Relaxed structures: P4/nmm SmSF(001) on Fd-3m Si(100)

5 cells of SmSF(001) on 5 of Si(100), with [1-20] along [01-3]; the film is strained by −0.7% and −0.7% in the plane and +0.8% along its normal. The learned potential PET-MAD placed the film on the substrate, for up to three pairs of terminations. DFT then relaxed up to 6 Å on each side of the interface, with the rest of the substrate held and the rest of the film rigid, and the same atoms of each slab alone.

The interface (30 F, 10 H, 30 S, 85 Si and 30 Sm atoms), relaxed in r2SCAN+rVV10:
185
Lattice="3.8403 7.6806 0 -7.6806 3.8403 0 0 0 57.6" pbc="T T F"
H -1.917 1.659 7.067
H -5.758 5.5 7.067
H -1.917 5.5 7.067
H 1.923 5.5 7.067
H -1.917 9.34 7.067
H -5.766 3.691 8.217
H -1.926 3.691 8.217
H -5.766 7.531 8.217
H -1.926 7.531 8.217
H 1.915 7.531 8.217
Si -1.92 2.223 8.441
Si -5.761 6.063 8.441
Si -1.92 6.063 8.441
Si 1.92 6.063 8.441
Si -1.92 9.904 8.441
Si -0.001 1.895 9.732
Si -3.842 5.736 9.732
Si -0.001 5.736 9.732
Si -3.842 9.576 9.732
Si -0.001 9.576 9.732
Si -3.84 3.818 11.089
Si 0 3.818 11.089
Si -3.84 7.658 11.089
Si 0 7.658 11.089
Si -3.84 11.498 11.089
Si -5.761 3.842 12.445
Si -1.921 3.842 12.445
Si 1.92 3.842 12.445
Si -1.921 7.683 12.445
Si 1.92 7.683 12.445
Si -1.92 1.92 13.799
Si -5.76 5.76 13.799
Si -1.92 5.76 13.799
Si 1.92 5.76 13.799
Si -1.92 9.601 13.799
Si -3.84 1.92 15.157
Si 0 1.92 15.157
Si -3.84 5.76 15.157
Si 0 5.76 15.157
Si -3.84 9.601 15.157
Si 0 0 16.515
Si -3.84 3.84 16.515
Si 0 3.84 16.515
Si -3.84 7.681 16.515
Si 0 7.681 16.515
Si -5.76 3.84 17.872
Si -1.92 3.84 17.872
Si 1.92 3.84 17.872
Si -1.92 7.681 17.872
Si 1.92 7.681 17.872
Si -1.92 1.92 19.23
Si -5.76 5.76 19.23
Si -1.92 5.76 19.23
Si 1.92 5.76 19.23
Si -1.92 9.601 19.23
Si -3.84 1.92 20.588
Si 0 1.92 20.588
Si -3.84 5.76 20.588
Si 0 5.76 20.588
Si -3.84 9.601 20.588
Si 0 0 21.946
Si -3.84 3.84 21.946
Si 0 3.84 21.946
Si -3.84 7.681 21.946
Si 0 7.681 21.946
Si -5.76 3.84 23.303
Si -1.92 3.84 23.303
Si 1.92 3.84 23.303
Si -1.92 7.681 23.303
Si 1.92 7.681 23.303
Si -1.92 1.92 24.661
Si -5.76 5.76 24.661
Si -1.92 5.76 24.661
Si 1.92 5.76 24.661
Si -1.92 9.601 24.661
Si -0.005 1.945 26.016
Si -3.847 5.655 25.995
Si 0.01 5.86 26.005
Si -3.845 9.576 26.013
Si 0.001 9.589 26.055
Si 0.002 3.946 27.29
Si -3.819 7.573 27.267
Si -7.673 3.842 27.361
Si -3.885 3.785 27.463
Si 0.017 7.716 27.492
Si -5.743 7.631 28.585
Si -1.883 3.895 28.713
Si -1.995 7.625 28.722
Si -5.841 3.784 28.826
Si 1.989 7.718 28.879
Si -0.942 2.051 29.836
Si 2.696 5.661 29.789
Si -6.237 5.826 29.993
Si -2.612 9.463 30.023
Si -1.62 5.762 30.126
S -3.263 5.878 31.826
S 2.045 5.274 31.934
S -1.13 2.765 32.014
S -0.169 8.317 32.081
S -6.447 3.7 32.337
Sm -0.656 5.641 32.923
Sm -6.014 6.32 32.936
Sm -2.871 8.691 32.916
Sm -3.744 3.249 33.054
Sm 2.414 7.87 33.112
F 0.522 4.061 34.427
F -4.461 7.485 34.425
F -2.16 4.402 34.482
F -4.783 4.856 34.532
F -1.797 7.089 34.502
F 0.079 1.423 34.599
F -2.554 1.762 34.583
F 0.91 6.707 34.552
F -1.383 9.784 34.59
F -4.147 10.137 34.574
Sm -1.022 2.909 36.121
Sm -6.407 3.663 36.079
Sm 2.051 5.172 36.098
Sm -3.318 5.976 36.091
Sm -0.257 8.258 36.115
S -3.71 3.275 36.961
S -0.638 5.579 36.961
S -6.015 6.348 36.961
S 2.434 7.884 36.961
S -2.942 8.652 36.961
S -1.021 2.89 38.99
S -6.398 3.658 38.99
S 2.051 5.194 38.99
S -3.325 5.962 38.99
S -0.253 8.267 38.99
Sm -3.709 3.273 39.86
Sm -0.637 5.577 39.86
Sm -6.014 6.346 39.86
Sm 2.435 7.882 39.86
Sm -2.941 8.65 39.86
F 0.13 1.353 41.429
F -2.559 1.737 41.429
F 0.513 4.042 41.429
F -2.174 4.426 41.429
F -4.863 4.81 41.429
F 0.898 6.73 41.429
F -1.791 7.114 41.429
F -4.478 7.498 41.429
F -1.406 9.802 41.429
F -4.095 10.186 41.429
Sm -1.022 2.891 42.998
Sm -6.399 3.659 42.998
Sm 2.05 5.195 42.998
Sm -3.326 5.963 42.998
Sm -0.254 8.267 42.998
S -3.71 3.275 43.869
S -0.638 5.579 43.869
S -6.015 6.348 43.869
S 2.434 7.884 43.869
S -2.942 8.652 43.869
S -1.021 2.89 45.897
S -6.398 3.658 45.897
S 2.051 5.194 45.897
S -3.325 5.962 45.897
S -0.253 8.267 45.897
Sm -3.71 3.273 46.709
Sm -0.638 5.577 46.709
Sm -6.014 6.346 46.709
Sm 2.434 7.882 46.709
Sm -2.942 8.65 46.709
F 0.134 1.354 48.242
F -2.554 1.738 48.243
F 0.518 4.042 48.243
F -2.17 4.426 48.242
F -4.859 4.81 48.243
F 0.902 6.73 48.242
F -1.786 7.114 48.243
F -4.474 7.498 48.242
F -1.402 9.803 48.242
F -4.091 10.186 48.243
Sm -1.019 2.887 49.756
Sm -6.395 3.655 49.756
Sm 2.053 5.192 49.756
Sm -3.323 5.96 49.756
Sm -0.251 8.264 49.756
S -3.706 3.275 50.696
S -0.633 5.579 50.696
S -6.01 6.347 50.696
S 2.439 7.883 50.696
S -2.938 8.651 50.696

The strained slab of P4/nmm SmSF(001) alone (30 F, 30 S and 30 Sm atoms), relaxed in r2SCAN+rVV10:
90
Lattice="3.8403 7.6806 0 -7.6806 3.8403 0 0 0 32" pbc="T T F"
S -1.041 2.888 6.592
S -6.418 3.656 6.593
S 2.031 5.192 6.592
S -3.345 5.96 6.592
S -0.273 8.264 6.592
Sm -3.729 3.272 7.552
Sm -0.657 5.576 7.552
Sm -6.034 6.344 7.552
Sm 2.415 7.88 7.552
Sm -2.961 8.648 7.552
F 0.112 1.351 9.111
F -2.579 1.735 9.111
F 0.493 4.039 9.111
F -2.193 4.423 9.111
F -4.883 4.807 9.11
F 0.88 6.728 9.111
F -1.811 7.111 9.111
F -4.497 7.495 9.111
F -1.425 9.8 9.111
F -4.115 10.184 9.111
Sm -1.042 2.886 10.67
Sm -6.418 3.655 10.67
Sm 2.03 5.191 10.67
Sm -3.346 5.959 10.67
Sm -0.274 8.263 10.67
S -3.73 3.27 11.536
S -0.658 5.574 11.536
S -6.035 6.343 11.536
S 2.414 7.879 11.536
S -2.962 8.647 11.536
S -1.041 2.885 13.565
S -6.418 3.653 13.565
S 2.031 5.189 13.565
S -3.345 5.957 13.565
S -0.273 8.261 13.565
Sm -3.729 3.268 14.435
Sm -0.657 5.572 14.435
Sm -6.034 6.341 14.435
Sm 2.415 7.877 14.435
Sm -2.961 8.645 14.435
F 0.11 1.348 16.004
F -2.579 1.732 16.004
F 0.493 4.037 16.004
F -2.194 4.42 16.004
F -4.883 4.805 16.004
F 0.878 6.725 16.004
F -1.811 7.109 16.004
F -4.498 7.493 16.004
F -1.426 9.797 16.004
F -4.115 10.181 16.004
Sm -1.042 2.886 17.573
Sm -6.418 3.654 17.573
Sm 2.03 5.19 17.573
Sm -3.346 5.958 17.573
Sm -0.274 8.262 17.573
S -3.73 3.27 18.444
S -0.658 5.574 18.444
S -6.035 6.343 18.444
S 2.414 7.879 18.444
S -2.962 8.647 18.444
S -1.041 2.885 20.472
S -6.418 3.653 20.472
S 2.031 5.189 20.472
S -3.345 5.957 20.472
S -0.273 8.261 20.472
Sm -3.73 3.268 21.284
Sm -0.658 5.572 21.284
Sm -6.034 6.341 21.284
Sm 2.414 7.877 21.284
Sm -2.962 8.645 21.284
F 0.114 1.349 22.817
F -2.575 1.733 22.818
F 0.498 4.037 22.818
F -2.19 4.421 22.817
F -4.879 4.805 22.818
F 0.882 6.725 22.817
F -1.806 7.109 22.818
F -4.494 7.493 22.817
F -1.422 9.797 22.817
F -4.111 10.181 22.818
Sm -1.039 2.882 24.331
Sm -6.415 3.651 24.331
Sm 2.033 5.187 24.331
Sm -3.343 5.955 24.331
Sm -0.271 8.259 24.331
S -3.726 3.27 25.271
S -0.653 5.574 25.271
S -6.03 6.342 25.271
S 2.419 7.878 25.271
S -2.958 8.646 25.271
